Relaxed structures from a DFT study of the reaction H* + H* → H2(g) (recombinative desorption) at neighbouring atoms of two dimers in one row (Si-H and Ge-H) on H-covered Si0.75Ge0.25(001)-2×1, strained to the lattice of Si (−1.0%)

They can include metastable forms and reference structures, such as a clean host or a free molecule. Learned potentials proposed many of the starting structures, and made any amorphous part.

A slab (Ge29H48Si83), relaxed in r2SCAN+rVV10 with the first 64 atoms held:
160
Lattice="15.3748 0 0 0 15.3748 0 0 0 22.5" pbc="T T F"
H 1.922 0.796 6.033
H 5.766 0.796 6.033
H 9.609 0.796 6.033
H 13.453 0.758 6
H 1.922 3.047 6.033
H 5.766 3.047 6.033
H 9.609 3.047 6.033
H 13.453 3.085 6
H 1.922 4.64 6.033
H 5.766 4.64 6.033
H 9.609 4.602 6
H 13.453 4.602 6
H 1.922 6.891 6.033
H 5.766 6.891 6.033
H 9.609 6.929 6
H 13.453 6.929 6
H 1.922 8.446 6
H 5.766 8.483 6.033
H 9.609 8.483 6.033
H 13.453 8.483 6.033
H 5.766 10.735 6.033
H 9.609 10.735 6.033
H 13.453 10.735 6.033
H 1.922 10.773 6
H 1.922 12.327 6.033
H 5.766 12.327 6.033
H 9.609 12.327 6.033
H 13.453 12.327 6.033
H 1.922 14.579 6.033
H 5.766 14.579 6.033
H 9.609 14.579 6.033
H 13.453 14.579 6.033
Si 1.922 1.922 7.009
Si 5.766 1.922 7.009
Si 9.609 1.922 7.009
Ge 13.453 1.922 7.009
Si 1.922 5.766 7.009
Si 5.766 5.766 7.009
Ge 9.609 5.766 7.009
Ge 13.453 5.766 7.009
Ge 1.922 9.609 7.009
Si 5.766 9.609 7.009
Si 9.609 9.609 7.009
Si 13.453 9.609 7.009
Si 1.922 13.453 7.009
Si 5.766 13.453 7.009
Si 9.609 13.453 7.009
Si 13.453 13.453 7.009
Si 0 1.922 8.391
Ge 3.844 1.922 8.391
Si 7.687 1.922 8.391
Si 11.531 1.922 8.391
Ge 0 5.766 8.391
Si 3.844 5.766 8.391
Si 7.687 5.766 8.391
Si 11.531 5.766 8.391
Si 0 9.609 8.391
Si 3.844 9.609 8.391
Si 7.687 9.609 8.391
Si 11.531 9.609 8.391
Ge 0 13.453 8.391
Ge 3.844 13.453 8.391
Si 7.687 13.453 8.391
Si 11.531 13.453 8.391
Si 7.633 3.846 9.74
Si 11.576 3.844 9.739
Si 7.681 11.53 9.741
Si 11.543 11.531 9.744
Si 7.658 0 9.759
Ge 11.564 -0.001 9.793
Si 15.348 0.026 9.777
Si 15.345 3.818 9.775
Si 3.857 3.868 9.769
Si 0.005 7.713 9.764
Si 3.865 7.689 9.751
Ge 7.655 7.686 9.796
Ge 11.547 7.688 9.78
Si 3.856 11.508 9.763
Si 15.37 11.506 9.764
Ge 3.873 15.372 9.842
Si 1.884 0.007 11.106
Si 1.914 3.844 11.062
Ge 9.603 3.847 11.061
Si 1.933 7.691 11.061
Si 9.611 7.693 11.128
Si 1.926 11.522 11.066
Si 9.609 11.528 11.052
Si 9.578 15.371 11.083
Si 13.486 0.01 11.238
Si 5.754 3.847 11.178
Si 13.447 3.808 11.195
Si 5.725 7.687 11.211
Ge 13.495 7.712 11.246
Ge 13.456 11.535 11.217
Ge 5.774 11.552 11.212
Si 5.808 15.355 11.244
Si 1.909 1.938 12.4
Si 9.606 1.904 12.41
Si 1.906 5.765 12.384
Si 9.626 5.776 12.433
Si 1.922 9.605 12.395
Si 9.626 9.628 12.412
Si 1.92 13.444 12.395
Si 9.592 13.444 12.379
Ge 5.737 1.934 12.636
Si 13.422 1.92 12.625
Ge 5.73 5.758 12.638
Si 13.494 13.479 12.631
Ge 13.463 5.721 12.666
Ge 5.767 9.585 12.677
Si 13.463 9.629 12.687
Si 5.782 13.471 12.667
Ge 0.071 1.938 13.926
Si 11.418 1.916 13.888
Si 3.694 1.952 13.903
Si 11.421 5.743 13.928
Si 0.135 5.764 13.917
Si 3.687 5.762 13.903
Si 0.117 9.612 13.902
Si 3.706 9.581 13.916
Si 7.832 9.601 13.921
Si 11.439 9.63 13.907
Si 0.116 13.441 13.898
Si 3.741 13.458 13.875
Si 7.81 13.457 13.898
Ge 11.449 13.464 13.892
Ge 7.794 1.906 13.956
Ge 7.797 5.791 13.96
Si 10.822 0.021 15.143
Si 3.121 3.856 15.144
Si 0.703 7.693 15.13
Si 3.105 7.673 15.137
Si 0.691 11.529 15.134
Si 0.687 15.347 15.142
Ge 3.126 0.003 15.155
Si 10.883 3.823 15.152
Si 0.724 3.873 15.172
Si 8.41 7.731 15.189
Ge 10.85 7.695 15.183
Ge 3.133 11.534 15.158
Ge 8.416 11.537 15.176
Si 10.857 11.526 15.152
Si 8.423 15.331 15.162
Ge 8.45 3.843 15.255
H 11.385 0.018 16.525
H 11.484 3.8 16.518
H 3.696 3.856 16.522
H 0.148 7.692 16.516
H 3.655 7.664 16.525
H 0.137 11.527 16.52
H 11.416 11.538 16.535
H 0.14 15.333 16.53
H 0.176 3.887 16.56
H 11.433 7.711 16.603
H 7.866 7.751 16.578
H 7.85 11.547 16.603
H 3.699 11.552 16.585
H 7.884 15.302 16.554
H 3.698 15.37 16.58
H 7.906 3.839 16.691

A slab (Ge29H46Si83), relaxed in r2SCAN+rVV10 with the first 64 atoms held:
158
Lattice="15.3748 0 0 0 15.3748 0 0 0 22.5" pbc="T T F"
H 1.922 0.796 6.033
H 5.766 0.796 6.033
H 9.609 0.796 6.033
H 13.453 0.758 6
H 1.922 3.047 6.033
H 5.766 3.047 6.033
H 9.609 3.047 6.033
H 13.453 3.085 6
H 1.922 4.64 6.033
H 5.766 4.64 6.033
H 9.609 4.602 6
H 13.453 4.602 6
H 1.922 6.891 6.033
H 5.766 6.891 6.033
H 9.609 6.929 6
H 13.453 6.929 6
H 1.922 8.446 6
H 5.766 8.483 6.033
H 9.609 8.483 6.033
H 13.453 8.483 6.033
H 5.766 10.735 6.033
H 9.609 10.735 6.033
H 13.453 10.735 6.033
H 1.922 10.773 6
H 1.922 12.327 6.033
H 5.766 12.327 6.033
H 9.609 12.327 6.033
H 13.453 12.327 6.033
H 1.922 14.579 6.033
H 5.766 14.579 6.033
H 9.609 14.579 6.033
H 13.453 14.579 6.033
Si 1.922 1.922 7.009
Si 5.766 1.922 7.009
Si 9.609 1.922 7.009
Ge 13.453 1.922 7.009
Si 1.922 5.766 7.009
Si 5.766 5.766 7.009
Ge 9.609 5.766 7.009
Ge 13.453 5.766 7.009
Ge 1.922 9.609 7.009
Si 5.766 9.609 7.009
Si 9.609 9.609 7.009
Si 13.453 9.609 7.009
Si 1.922 13.453 7.009
Si 5.766 13.453 7.009
Si 9.609 13.453 7.009
Si 13.453 13.453 7.009
Si 0 1.922 8.391
Ge 3.844 1.922 8.391
Si 7.687 1.922 8.391
Si 11.531 1.922 8.391
Ge 0 5.766 8.391
Si 3.844 5.766 8.391
Si 7.687 5.766 8.391
Si 11.531 5.766 8.391
Si 0 9.609 8.391
Si 3.844 9.609 8.391
Si 7.687 9.609 8.391
Si 11.531 9.609 8.391
Ge 0 13.453 8.391
Ge 3.844 13.453 8.391
Si 7.687 13.453 8.391
Si 11.531 13.453 8.391
Si 7.634 3.847 9.739
Si 11.579 3.844 9.737
Si 7.682 11.529 9.743
Si 11.54 11.529 9.747
Si 7.659 0 9.759
Ge 11.566 -0.001 9.791
Si 15.35 0.026 9.776
Si 15.347 3.817 9.774
Si 3.857 3.867 9.768
Si 0.004 7.713 9.763
Si 3.864 7.689 9.751
Ge 7.656 7.687 9.798
Ge 11.543 7.69 9.784
Si 3.855 11.508 9.763
Si 15.37 11.506 9.764
Ge 3.873 15.372 9.841
Si 1.884 0.007 11.106
Si 1.914 3.844 11.062
Ge 9.605 3.846 11.057
Si 1.932 7.69 11.061
Si 9.607 7.702 11.141
Si 1.926 11.522 11.065
Si 9.607 11.528 11.061
Si 9.581 15.372 11.08
Si 13.489 0.011 11.236
Si 5.753 3.844 11.175
Si 13.45 3.806 11.193
Si 5.724 7.685 11.209
Ge 13.496 7.711 11.246
Ge 13.457 11.535 11.216
Ge 5.774 11.552 11.212
Si 5.808 15.355 11.242
Si 1.909 1.937 12.4
Si 9.608 1.904 12.406
Si 1.905 5.765 12.384
Si 9.631 5.777 12.433
Si 1.921 9.605 12.394
Si 9.63 9.635 12.441
Si 1.921 13.444 12.394
Si 9.598 13.445 12.38
Ge 5.738 1.933 12.635
Si 13.423 1.92 12.624
Ge 5.723 5.755 12.632
Si 13.498 13.481 12.628
Ge 13.466 5.718 12.663
Ge 5.759 9.584 12.675
Si 13.468 9.629 12.686
Si 5.781 13.472 12.663
Ge 0.071 1.937 13.926
Si 11.419 1.915 13.885
Si 3.695 1.951 13.902
Si 11.427 5.737 13.925
Si 0.135 5.762 13.918
Si 3.685 5.761 13.903
Si 0.119 9.613 13.903
Si 3.702 9.581 13.916
Si 7.804 9.6 13.942
Si 11.456 9.635 13.919
Si 0.118 13.441 13.897
Si 3.741 13.458 13.874
Si 7.805 13.458 13.891
Ge 11.456 13.468 13.89
Ge 7.796 1.901 13.951
Ge 7.787 5.774 13.952
Si 10.821 0.021 15.141
Si 3.122 3.854 15.144
Si 0.702 7.692 15.13
Si 3.105 7.672 15.138
Si 8.426 7.716 15.143
Si 0.691 11.529 15.134
Si 0.688 15.346 15.142
Ge 3.127 0.002 15.155
Si 10.884 3.82 15.151
Si 0.725 3.872 15.173
Ge 10.866 7.692 15.178
Ge 3.134 11.534 15.158
Ge 8.418 11.544 15.173
Si 10.869 11.533 15.152
Si 8.423 15.329 15.157
Ge 8.451 3.834 15.252
H 11.384 0.021 16.523
H 11.484 3.797 16.517
H 3.698 3.856 16.521
H 0.148 7.691 16.516
H 3.655 7.663 16.526
H 0.137 11.529 16.519
H 11.429 11.556 16.534
H 0.142 15.331 16.53
H 7.883 15.304 16.548
H 0.178 3.887 16.562
H 11.434 7.696 16.604
H 3.699 11.552 16.585
H 3.699 15.369 16.579
H 7.904 3.835 16.686

A slab (Ge29H46Si83), relaxed in r2SCAN+rVV10 with the first 64 atoms held:
158
Lattice="15.3748 0 0 0 15.3748 0 0 0 22.5" pbc="T T F"
H 1.922 0.796 6.033
H 5.766 0.796 6.033
H 9.609 0.796 6.033
H 13.453 0.758 6
H 1.922 3.047 6.033
H 5.766 3.047 6.033
H 9.609 3.047 6.033
H 13.453 3.085 6
H 1.922 4.64 6.033
H 5.766 4.64 6.033
H 9.609 4.602 6
H 13.453 4.602 6
H 1.922 6.891 6.033
H 5.766 6.891 6.033
H 9.609 6.929 6
H 13.453 6.929 6
H 1.922 8.446 6
H 5.766 8.483 6.033
H 9.609 8.483 6.033
H 13.453 8.483 6.033
H 5.766 10.735 6.033
H 9.609 10.735 6.033
H 13.453 10.735 6.033
H 1.922 10.773 6
H 1.922 12.327 6.033
H 5.766 12.327 6.033
H 9.609 12.327 6.033
H 13.453 12.327 6.033
H 1.922 14.579 6.033
H 5.766 14.579 6.033
H 9.609 14.579 6.033
H 13.453 14.579 6.033
Si 1.922 1.922 7.009
Si 5.766 1.922 7.009
Si 9.609 1.922 7.009
Ge 13.453 1.922 7.009
Si 1.922 5.766 7.009
Si 5.766 5.766 7.009
Ge 9.609 5.766 7.009
Ge 13.453 5.766 7.009
Ge 1.922 9.609 7.009
Si 5.766 9.609 7.009
Si 9.609 9.609 7.009
Si 13.453 9.609 7.009
Si 1.922 13.453 7.009
Si 5.766 13.453 7.009
Si 9.609 13.453 7.009
Si 13.453 13.453 7.009
Si 0 1.922 8.391
Ge 3.844 1.922 8.391
Si 7.687 1.922 8.391
Si 11.531 1.922 8.391
Ge 0 5.766 8.391
Si 3.844 5.766 8.391
Si 7.687 5.766 8.391
Si 11.531 5.766 8.391
Si 0 9.609 8.391
Si 3.844 9.609 8.391
Si 7.687 9.609 8.391
Si 11.531 9.609 8.391
Ge 0 13.453 8.391
Ge 3.844 13.453 8.391
Si 7.687 13.453 8.391
Si 11.531 13.453 8.391
Si 7.63 3.846 9.735
Si 11.581 3.845 9.736
Si 7.676 11.527 9.746
Si 7.659 0 9.761
Ge 11.564 0 9.793
Si 15.349 0.025 9.777
Si 15.348 3.817 9.771
Si 3.851 3.866 9.762
Si 0.007 7.714 9.763
Si 3.867 7.692 9.751
Ge 7.659 7.687 9.797
Ge 11.554 7.691 9.779
Si 3.851 11.51 9.76
Si 11.531 11.523 9.756
Si 15.367 11.507 9.763
Ge 3.88 15.371 9.845
Si 1.886 0.005 11.104
Si 1.914 3.842 11.062
Ge 9.602 3.829 11.052
Si 1.935 7.694 11.061
Si 9.618 7.706 11.131
Si 1.923 11.527 11.063
Si 9.592 11.522 11.077
Si 9.579 15.356 11.082
Si 13.487 0.005 11.238
Si 5.746 3.834 11.164
Si 13.454 3.802 11.19
Si 5.73 7.703 11.208
Ge 13.501 7.722 11.248
Ge 13.457 11.542 11.216
Ge 5.763 11.571 11.209
Si 5.815 15.345 11.253
Si 1.91 1.936 12.399
Si 9.607 1.893 12.408
Si 1.908 5.766 12.38
Si 9.653 5.775 12.411
Si 1.923 9.61 12.393
Si 1.925 13.445 12.397
Si 9.578 13.44 12.395
Si 9.632 9.609 12.47
Ge 5.739 1.933 12.636
Si 13.425 1.916 12.623
Ge 13.485 5.718 12.649
Ge 5.698 5.755 12.599
Si 13.485 13.48 12.639
Ge 5.763 9.606 12.672
Si 13.472 9.642 12.689
Si 5.816 13.472 12.691
Ge 0.073 1.936 13.926
Si 3.696 1.949 13.902
Si 11.421 1.903 13.884
Ge 7.757 5.744 13.916
Si 11.451 5.729 13.909
Si 0.143 5.764 13.918
Si 3.683 5.761 13.903
Si 0.123 9.62 13.903
Si 3.705 9.592 13.913
Si 11.47 9.698 13.934
Si 0.116 13.441 13.895
Si 7.834 13.373 13.942
Ge 11.438 13.443 13.897
Si 3.753 13.458 13.869
Ge 7.796 1.895 13.957
Si 7.772 9.817 13.991
Si 8.534 7.799 14.712
Si 10.814 0.009 15.137
Si 10.907 3.82 15.142
Si 3.124 3.852 15.143
Si 0.709 7.697 15.126
Si 3.113 7.68 15.131
Ge 10.922 7.71 15.129
Si 0.694 11.535 15.136
Si 0.69 15.345 15.141
Si 8.413 15.304 15.149
Ge 8.479 3.836 15.25
Si 0.727 3.871 15.171
Ge 3.137 11.542 15.161
Si 10.773 11.548 15.193
Ge 3.13 15.373 15.153
Ge 8.29 11.596 15.56
H 11.38 0.021 16.518
H 11.498 3.811 16.513
H 3.701 3.859 16.519
H 0.159 7.692 16.514
H 3.662 7.665 16.52
H 0.137 11.53 16.52
H 11.484 11.562 16.508
H 0.144 15.333 16.529
H 7.891 15.31 16.548
H 0.18 3.89 16.56
H 11.251 7.68 16.626
H 3.706 11.552 16.586
H 3.701 15.372 16.577
H 7.913 3.898 16.675

A slab (Ge29H46Si83), relaxed in r2SCAN+rVV10 with the first 64 atoms held:
158
Lattice="15.3748 0 0 0 15.3748 0 0 0 22.5" pbc="T T F"
H 1.922 0.796 6.033
H 5.766 0.796 6.033
H 9.609 0.796 6.033
H 13.453 0.758 6
H 1.922 3.047 6.033
H 5.766 3.047 6.033
H 9.609 3.047 6.033
H 13.453 3.085 6
H 1.922 4.64 6.033
H 5.766 4.64 6.033
H 9.609 4.602 6
H 13.453 4.602 6
H 1.922 6.891 6.033
H 5.766 6.891 6.033
H 9.609 6.929 6
H 13.453 6.929 6
H 1.922 8.446 6
H 5.766 8.483 6.033
H 9.609 8.483 6.033
H 13.453 8.483 6.033
H 5.766 10.735 6.033
H 9.609 10.735 6.033
H 13.453 10.735 6.033
H 1.922 10.773 6
H 1.922 12.327 6.033
H 5.766 12.327 6.033
H 9.609 12.327 6.033
H 13.453 12.327 6.033
H 1.922 14.579 6.033
H 5.766 14.579 6.033
H 9.609 14.579 6.033
H 13.453 14.579 6.033
Si 1.922 1.922 7.009
Si 5.766 1.922 7.009
Si 9.609 1.922 7.009
Ge 13.453 1.922 7.009
Si 1.922 5.766 7.009
Si 5.766 5.766 7.009
Ge 9.609 5.766 7.009
Ge 13.453 5.766 7.009
Ge 1.922 9.609 7.009
Si 5.766 9.609 7.009
Si 9.609 9.609 7.009
Si 13.453 9.609 7.009
Si 1.922 13.453 7.009
Si 5.766 13.453 7.009
Si 9.609 13.453 7.009
Si 13.453 13.453 7.009
Si 0 1.922 8.391
Ge 3.844 1.922 8.391
Si 7.687 1.922 8.391
Si 11.531 1.922 8.391
Ge 0 5.766 8.391
Si 3.844 5.766 8.391
Si 7.687 5.766 8.391
Si 11.531 5.766 8.391
Si 0 9.609 8.391
Si 3.844 9.609 8.391
Si 7.687 9.609 8.391
Si 11.531 9.609 8.391
Ge 0 13.453 8.391
Ge 3.844 13.453 8.391
Si 7.687 13.453 8.391
Si 11.531 13.453 8.391
Si 7.633 3.846 9.741
Si 11.578 3.843 9.739
Si 3.858 7.687 9.748
Si 7.687 11.528 9.743
Si 11.551 11.528 9.742
Si 7.657 0.001 9.754
Ge 11.574 -0.001 9.786
Si 15.352 0.027 9.773
Si 15.345 3.818 9.776
Si 3.861 3.868 9.772
Si 0 7.711 9.763
Ge 7.647 7.689 9.802
Ge 11.529 7.699 9.799
Si 0 11.505 9.762
Si 3.86 11.504 9.764
Ge 3.868 15.373 9.835
Si 1.885 0.006 11.106
Si 9.585 0.023 11.065
Si 1.915 3.844 11.061
Ge 9.604 3.862 11.058
Si 1.928 7.685 11.06
Si 1.931 11.518 11.065
Si 9.619 11.528 11.052
Si 13.495 0.014 11.233
Si 5.757 3.849 11.184
Si 13.447 3.811 11.196
Si 5.711 7.665 11.207
Si 9.583 7.714 11.168
Ge 13.494 7.702 11.247
Ge 5.782 11.531 11.214
Ge 13.463 11.525 11.216
Si 5.801 15.36 11.229
Si 9.627 13.46 12.343
Si 1.91 1.937 12.399
Si 9.608 1.916 12.406
Si 1.904 5.762 12.386
Si 9.614 5.78 12.445
Si 1.924 9.599 12.393
Si 1.926 13.441 12.391
Si 9.639 9.675 12.483
Ge 5.739 1.927 12.634
Si 13.424 1.921 12.624
Si 5.761 13.47 12.633
Si 13.517 13.479 12.614
Ge 13.449 5.718 12.677
Ge 5.752 5.75 12.656
Ge 5.761 9.558 12.678
Si 13.476 9.616 12.686
Si 7.796 13.473 13.826
Ge 0.072 1.937 13.926
Si 11.419 1.924 13.885
Si 3.696 1.951 13.901
Si 0.13 5.76 13.916
Si 3.692 5.758 13.898
Si 11.405 5.758 13.938
Si 0.125 9.605 13.903
Si 3.703 9.566 13.916
Si 11.482 9.578 13.939
Si 0.126 13.438 13.897
Si 3.742 13.456 13.875
Ge 11.477 13.476 13.869
Ge 7.797 1.89 13.954
Ge 7.813 5.84 13.989
Si 7.773 9.363 14
Ge 8.509 11.438 14.785
Si 10.838 0.018 15.132
Si 10.868 3.826 15.149
Si 3.123 3.855 15.142
Si 0.703 7.685 15.133
Si 3.105 7.661 15.142
Si 0.698 11.524 15.13
Si 10.92 11.517 15.102
Si 0.69 15.346 15.14
Si 8.444 15.303 15.15
Ge 3.13 0.003 15.153
Ge 8.431 3.843 15.242
Si 0.726 3.872 15.172
Ge 10.773 7.681 15.221
Ge 3.142 11.526 15.153
Si 8.297 7.654 15.504
H 11.395 0.002 16.517
H 11.473 3.793 16.513
H 3.698 3.853 16.519
H 0.145 7.69 16.517
H 3.655 7.656 16.529
H 0.148 11.527 16.517
H 11.28 11.585 16.547
H 7.89 15.241 16.533
H 0.144 15.326 16.529
H 0.179 3.882 16.561
H 11.486 7.691 16.585
H 3.704 11.549 16.581
H 3.702 15.366 16.577
H 7.905 3.811 16.685
